Relaxed structures from a DFT study of Mo(CO) adsorbed on Mo(111)

They can include metastable forms and reference structures, such as a clean host or a free molecule. Learned potentials proposed many of the starting structures, and made any amorphous part.

A slab (CMo85O), relaxed in rev-vdW-DF2 with the first 42 atoms held:
87
Lattice="11.7814 0 0 -5.8907 10.203 0 0 0 25" pbc="T T F"
Mo 9.257 0.486 6
Mo 1.683 1.943 6
Mo 5.891 3.401 6
Mo -1.683 4.859 6
Mo 2.525 6.316 6
Mo 6.732 7.774 6
Mo -0.841 9.231 6
Mo 6.732 0.972 6.909
Mo -0.841 2.429 6.909
Mo 3.366 3.887 6.909
Mo 7.574 5.344 6.909
Mo 0 6.802 6.909
Mo 4.208 8.26 6.909
Mo -3.366 9.717 6.909
Mo 0 0 7.818
Mo 4.208 1.458 7.818
Mo 8.415 2.915 7.818
Mo 0.842 4.373 7.818
Mo 5.049 5.83 7.818
Mo -2.525 7.288 7.818
Mo 1.683 8.745 7.818
Mo 9.257 0.486 8.727
Mo 1.683 1.943 8.727
Mo 5.891 3.401 8.727
Mo -1.683 4.859 8.727
Mo 2.525 6.316 8.727
Mo 6.732 7.774 8.727
Mo -0.841 9.231 8.727
Mo 6.732 0.972 9.636
Mo -0.841 2.429 9.636
Mo 3.366 3.887 9.636
Mo 7.574 5.344 9.636
Mo 0 6.802 9.636
Mo 4.208 8.26 9.636
Mo -3.366 9.717 9.636
Mo 0 0 10.545
Mo 4.208 1.458 10.545
Mo 8.415 2.915 10.545
Mo 0.842 4.373 10.545
Mo 5.049 5.83 10.545
Mo -2.525 7.288 10.545
Mo 1.683 8.745 10.545
Mo 6.731 7.776 11.447
Mo 9.257 0.488 11.468
Mo 1.686 1.943 11.47
Mo 5.889 3.399 11.465
Mo -1.687 4.862 11.469
Mo 2.524 6.316 11.468
Mo -0.842 9.229 11.465
Mo 6.732 0.962 12.397
Mo -0.838 2.432 12.395
Mo 3.365 3.878 12.393
Mo 7.576 5.334 12.397
Mo 0.003 6.8 12.404
Mo 4.204 8.255 12.359
Mo -3.367 9.719 12.393
Mo 4.206 1.443 13.296
Mo 8.394 2.924 13.297
Mo 0.828 4.372 13.288
Mo 5.045 5.828 13.298
Mo -2.53 7.289 13.313
Mo 1.689 8.747 13.296
Mo 5.888 10.199 13.302
Mo 9.267 0.506 14.247
Mo 6.714 7.771 14.198
Mo 1.679 1.947 14.29
Mo 5.876 3.402 14.284
Mo -1.688 4.846 14.293
Mo 2.514 6.303 14.254
Mo -0.83 9.222 14.282
Mo 6.74 0.948 15.025
Mo -0.849 2.436 15.025
Mo 3.358 3.875 15.019
Mo 0.036 6.811 15.033
Mo 4.172 8.263 15.031
Mo 7.573 5.335 15.069
Mo -3.356 9.718 15.061
Mo 0.832 4.369 15.741
Mo 0.033 0.052 15.815
Mo 4.213 1.445 15.761
Mo 8.395 2.905 15.759
Mo 5.048 5.761 15.815
Mo -2.528 7.287 15.788
Mo 1.691 8.757 15.813
Mo 6.517 7.816 16.685
C 4.655 8.171 17.233
O 3.415 8.413 17.289

A slab (CMo85O), relaxed in rev-vdW-DF2 with the first 42 atoms held:
87
Lattice="11.7814 0 0 -5.8907 10.203 0 0 0 25" pbc="T T F"
Mo 9.257 0.486 6
Mo 1.683 1.943 6
Mo 5.891 3.401 6
Mo -1.683 4.859 6
Mo 2.525 6.316 6
Mo 6.732 7.774 6
Mo -0.841 9.231 6
Mo 6.732 0.972 6.909
Mo -0.841 2.429 6.909
Mo 3.366 3.887 6.909
Mo 7.574 5.344 6.909
Mo 0 6.802 6.909
Mo 4.208 8.26 6.909
Mo -3.366 9.717 6.909
Mo 0 0 7.818
Mo 4.208 1.458 7.818
Mo 8.415 2.915 7.818
Mo 0.842 4.373 7.818
Mo 5.049 5.83 7.818
Mo -2.525 7.288 7.818
Mo 1.683 8.745 7.818
Mo 9.257 0.486 8.727
Mo 1.683 1.943 8.727
Mo 5.891 3.401 8.727
Mo -1.683 4.859 8.727
Mo 2.525 6.316 8.727
Mo 6.732 7.774 8.727
Mo -0.841 9.231 8.727
Mo 6.732 0.972 9.636
Mo -0.841 2.429 9.636
Mo 3.366 3.887 9.636
Mo 7.574 5.344 9.636
Mo 0 6.802 9.636
Mo 4.208 8.26 9.636
Mo -3.366 9.717 9.636
Mo 0 0 10.545
Mo 4.208 1.458 10.545
Mo 8.415 2.915 10.545
Mo 0.842 4.373 10.545
Mo 5.049 5.83 10.545
Mo -2.525 7.288 10.545
Mo 1.683 8.745 10.545
Mo 2.523 6.319 11.447
Mo 9.26 0.486 11.47
Mo 1.681 1.941 11.465
Mo 5.886 3.405 11.468
Mo -1.684 4.859 11.469
Mo 6.731 7.772 11.465
Mo -0.841 9.233 11.468
Mo 6.735 0.974 12.395
Mo -0.843 2.421 12.393
Mo 3.368 3.876 12.397
Mo 7.577 5.342 12.404
Mo -0.004 6.798 12.358
Mo 4.207 8.261 12.393
Mo -3.366 9.708 12.398
Mo 4.186 1.467 13.297
Mo 8.402 2.914 13.288
Mo 0.837 4.371 13.298
Mo 5.044 5.831 13.312
Mo -2.518 7.289 13.297
Mo 1.68 8.742 13.302
Mo 5.889 10.188 13.296
Mo 2.507 6.313 14.196
Mo -0.831 9.251 14.249
Mo 9.252 0.488 14.29
Mo 1.668 1.944 14.284
Mo 5.885 3.388 14.293
Mo -1.694 4.844 14.253
Mo 6.744 7.764 14.283
Mo 6.725 0.978 15.025
Mo -0.85 2.417 15.019
Mo 7.609 5.351 15.032
Mo -0.034 6.805 15.033
Mo -3.359 9.692 15.025
Mo 3.365 3.877 15.068
Mo 4.218 8.26 15.06
Mo 8.405 2.911 15.74
Mo 4.186 1.448 15.759
Mo 0.841 4.302 15.815
Mo 5.046 5.829 15.788
Mo -2.518 7.297 15.812
Mo 1.717 8.799 15.815
Mo 5.895 10.19 15.76
Mo 2.311 6.359 16.683
C 0.446 6.697 17.235
O -0.794 6.936 17.29

A slab (CMo85O), relaxed in rev-vdW-DF2 with the first 42 atoms held:
87
Lattice="11.7814 0 0 -5.8907 10.203 0 0 0 25" pbc="T T F"
Mo 9.257 0.486 6
Mo 1.683 1.943 6
Mo 5.891 3.401 6
Mo -1.683 4.859 6
Mo 2.525 6.316 6
Mo 6.732 7.774 6
Mo -0.841 9.231 6
Mo 6.732 0.972 6.909
Mo -0.841 2.429 6.909
Mo 3.366 3.887 6.909
Mo 7.574 5.344 6.909
Mo 0 6.802 6.909
Mo 4.208 8.26 6.909
Mo -3.366 9.717 6.909
Mo 0 0 7.818
Mo 4.208 1.458 7.818
Mo 8.415 2.915 7.818
Mo 0.842 4.373 7.818
Mo 5.049 5.83 7.818
Mo -2.525 7.288 7.818
Mo 1.683 8.745 7.818
Mo 9.257 0.486 8.727
Mo 1.683 1.943 8.727
Mo 5.891 3.401 8.727
Mo -1.683 4.859 8.727
Mo 2.525 6.316 8.727
Mo 6.732 7.774 8.727
Mo -0.841 9.231 8.727
Mo 6.732 0.972 9.636
Mo -0.841 2.429 9.636
Mo 3.366 3.887 9.636
Mo 7.574 5.344 9.636
Mo 0 6.802 9.636
Mo 4.208 8.26 9.636
Mo -3.366 9.717 9.636
Mo 0 0 10.545
Mo 4.208 1.458 10.545
Mo 8.415 2.915 10.545
Mo 0.842 4.373 10.545
Mo 5.049 5.83 10.545
Mo -2.525 7.288 10.545
Mo 1.683 8.745 10.545
Mo -0.844 9.241 11.443
Mo 9.261 0.484 11.464
Mo 1.689 1.945 11.473
Mo 5.892 3.4 11.465
Mo -1.678 4.852 11.462
Mo 2.519 6.321 11.471
Mo 6.724 7.776 11.467
Mo 6.741 0.975 12.381
Mo -0.836 2.425 12.398
Mo 3.365 3.887 12.405
Mo 7.569 5.337 12.39
Mo 0.002 6.792 12.396
Mo 4.211 8.254 12.399
Mo -3.376 9.713 12.398
Mo -2.534 7.277 13.246
Mo 0.015 0.005 13.297
Mo 4.211 1.445 13.302
Mo 8.417 2.906 13.287
Mo 0.825 4.381 13.296
Mo 5.04 5.824 13.285
Mo 1.671 8.752 13.306
Mo -0.846 9.214 14.18
Mo 9.278 0.472 14.274
Mo 1.697 1.956 14.292
Mo 5.88 3.41 14.285
Mo -1.705 4.878 14.278
Mo 2.523 6.315 14.29
Mo 6.721 7.759 14.26
Mo 6.764 0.982 15.038
Mo -0.842 2.425 15.018
Mo 3.356 3.905 15.03
Mo 7.55 5.318 15.018
Mo 4.229 8.254 15.02
Mo -0.005 6.802 15.066
Mo -3.389 9.713 15.074
Mo 5.031 5.831 15.747
Mo -0.002 0.018 15.765
Mo 4.253 1.463 15.803
Mo 8.427 2.908 15.759
Mo 0.816 4.378 15.757
Mo 1.677 8.787 15.808
Mo -2.553 7.242 15.851
Mo -0.816 9.358 16.688
C -2.613 8.406 17.489
O -2.231 9.075 18.444

A slab (CMo85O), relaxed in rev-vdW-DF2 with the first 42 atoms held:
87
Lattice="11.7814 0 0 -5.8907 10.203 0 0 0 25" pbc="T T F"
Mo 9.257 0.486 6
Mo 1.683 1.943 6
Mo 5.891 3.401 6
Mo -1.683 4.859 6
Mo 2.525 6.316 6
Mo 6.732 7.774 6
Mo -0.841 9.231 6
Mo 6.732 0.972 6.909
Mo -0.841 2.429 6.909
Mo 3.366 3.887 6.909
Mo 7.574 5.344 6.909
Mo 0 6.802 6.909
Mo 4.208 8.26 6.909
Mo -3.366 9.717 6.909
Mo 0 0 7.818
Mo 4.208 1.458 7.818
Mo 8.415 2.915 7.818
Mo 0.842 4.373 7.818
Mo 5.049 5.83 7.818
Mo -2.525 7.288 7.818
Mo 1.683 8.745 7.818
Mo 9.257 0.486 8.727
Mo 1.683 1.943 8.727
Mo 5.891 3.401 8.727
Mo -1.683 4.859 8.727
Mo 2.525 6.316 8.727
Mo 6.732 7.774 8.727
Mo -0.841 9.231 8.727
Mo 6.732 0.972 9.636
Mo -0.841 2.429 9.636
Mo 3.366 3.887 9.636
Mo 7.574 5.344 9.636
Mo 0 6.802 9.636
Mo 4.208 8.26 9.636
Mo -3.366 9.717 9.636
Mo 0 0 10.545
Mo 4.208 1.458 10.545
Mo 8.415 2.915 10.545
Mo 0.842 4.373 10.545
Mo 5.049 5.83 10.545
Mo -2.525 7.288 10.545
Mo 1.683 8.745 10.545
Mo -0.839 9.229 11.439
Mo 9.258 0.481 11.465
Mo 1.686 1.948 11.468
Mo 5.89 3.401 11.464
Mo -1.681 4.857 11.477
Mo 2.52 6.316 11.471
Mo 6.731 7.777 11.465
Mo 0.001 6.804 12.348
Mo 6.732 0.971 12.381
Mo -0.842 2.433 12.394
Mo 3.364 3.886 12.405
Mo 7.566 5.344 12.389
Mo 4.211 8.256 12.397
Mo -3.37 9.704 12.39
Mo 0.012 0.012 13.293
Mo 4.206 1.452 13.307
Mo 8.403 2.903 13.293
Mo 0.826 4.393 13.311
Mo 5.05 5.823 13.289
Mo -2.519 7.28 13.306
Mo 1.67 8.742 13.309
Mo -1.719 4.876 14.25
Mo -0.854 9.219 14.187
Mo 9.263 0.474 14.267
Mo 1.681 1.964 14.274
Mo 5.882 3.408 14.276
Mo 2.544 6.319 14.274
Mo 6.723 7.774 14.265
Mo -0.857 2.448 15.011
Mo 3.347 3.899 15.036
Mo 7.559 5.333 15.034
Mo 4.213 8.261 15.022
Mo 6.743 0.99 15.056
Mo -0.001 6.78 15.136
Mo -3.395 9.727 15.07
Mo 5.057 5.839 15.748
Mo 0.003 0.011 15.759
Mo 4.233 1.436 15.805
Mo 8.416 2.896 15.767
Mo 0.836 4.335 15.78
Mo 1.691 8.829 15.823
Mo -2.757 7.302 15.914
Mo -0.806 9.207 16.636
C -0.772 6.951 16.935
O -1.524 7.335 17.886

A slab (CMo85O), relaxed in rev-vdW-DF2 with the first 42 atoms held:
87
Lattice="11.7814 0 0 -5.8907 10.203 0 0 0 25" pbc="T T F"
Mo 9.257 0.486 6
Mo 1.683 1.943 6
Mo 5.891 3.401 6
Mo -1.683 4.859 6
Mo 2.525 6.316 6
Mo 6.732 7.774 6
Mo -0.841 9.231 6
Mo 6.732 0.972 6.909
Mo -0.841 2.429 6.909
Mo 3.366 3.887 6.909
Mo 7.574 5.344 6.909
Mo 0 6.802 6.909
Mo 4.208 8.26 6.909
Mo -3.366 9.717 6.909
Mo 0 0 7.818
Mo 4.208 1.458 7.818
Mo 8.415 2.915 7.818
Mo 0.842 4.373 7.818
Mo 5.049 5.83 7.818
Mo -2.525 7.288 7.818
Mo 1.683 8.745 7.818
Mo 9.257 0.486 8.727
Mo 1.683 1.943 8.727
Mo 5.891 3.401 8.727
Mo -1.683 4.859 8.727
Mo 2.525 6.316 8.727
Mo 6.732 7.774 8.727
Mo -0.841 9.231 8.727
Mo 6.732 0.972 9.636
Mo -0.841 2.429 9.636
Mo 3.366 3.887 9.636
Mo 7.574 5.344 9.636
Mo 0 6.802 9.636
Mo 4.208 8.26 9.636
Mo -3.366 9.717 9.636
Mo 0 0 10.545
Mo 4.208 1.458 10.545
Mo 8.415 2.915 10.545
Mo 0.842 4.373 10.545
Mo 5.049 5.83 10.545
Mo -2.525 7.288 10.545
Mo 1.683 8.745 10.545
Mo 9.259 0.486 11.467
Mo 1.684 1.946 11.467
Mo 5.888 3.404 11.469
Mo -1.686 4.862 11.471
Mo 2.522 6.316 11.453
Mo 6.735 7.775 11.464
Mo -0.837 9.233 11.466
Mo 6.731 0.97 12.406
Mo -0.847 2.425 12.403
Mo 3.37 3.877 12.392
Mo 7.575 5.34 12.404
Mo -0.011 6.798 12.391
Mo 4.218 8.268 12.385
Mo -3.364 9.716 12.397
Mo 4.196 1.464 13.292
Mo 8.409 2.913 13.289
Mo 0.834 4.372 13.281
Mo 5.038 5.837 13.301
Mo -2.518 7.294 13.294
Mo 1.688 8.735 13.302
Mo 5.891 10.197 13.288
Mo 2.529 6.321 14.168
Mo 9.248 0.494 14.291
Mo 1.663 1.948 14.278
Mo 5.891 3.392 14.287
Mo -1.699 4.849 14.283
Mo 6.742 7.763 14.278
Mo -0.837 9.246 14.283
Mo 6.726 0.977 15.033
Mo -0.86 2.409 15.025
Mo 7.583 5.346 15.029
Mo 4.233 8.28 15.043
Mo -3.371 9.723 15.018
Mo 3.368 3.876 15.055
Mo -0.019 6.81 15.051
Mo 8.4 2.917 15.746
Mo 4.191 1.453 15.758
Mo 0.837 4.373 15.795
Mo 5.021 5.85 15.804
Mo -2.526 7.308 15.76
Mo 1.701 8.715 15.806
Mo -5.879 10.194 15.762
Mo 2.515 6.325 16.694
C 1.411 5.175 17.952
O 0.79 4.534 18.726
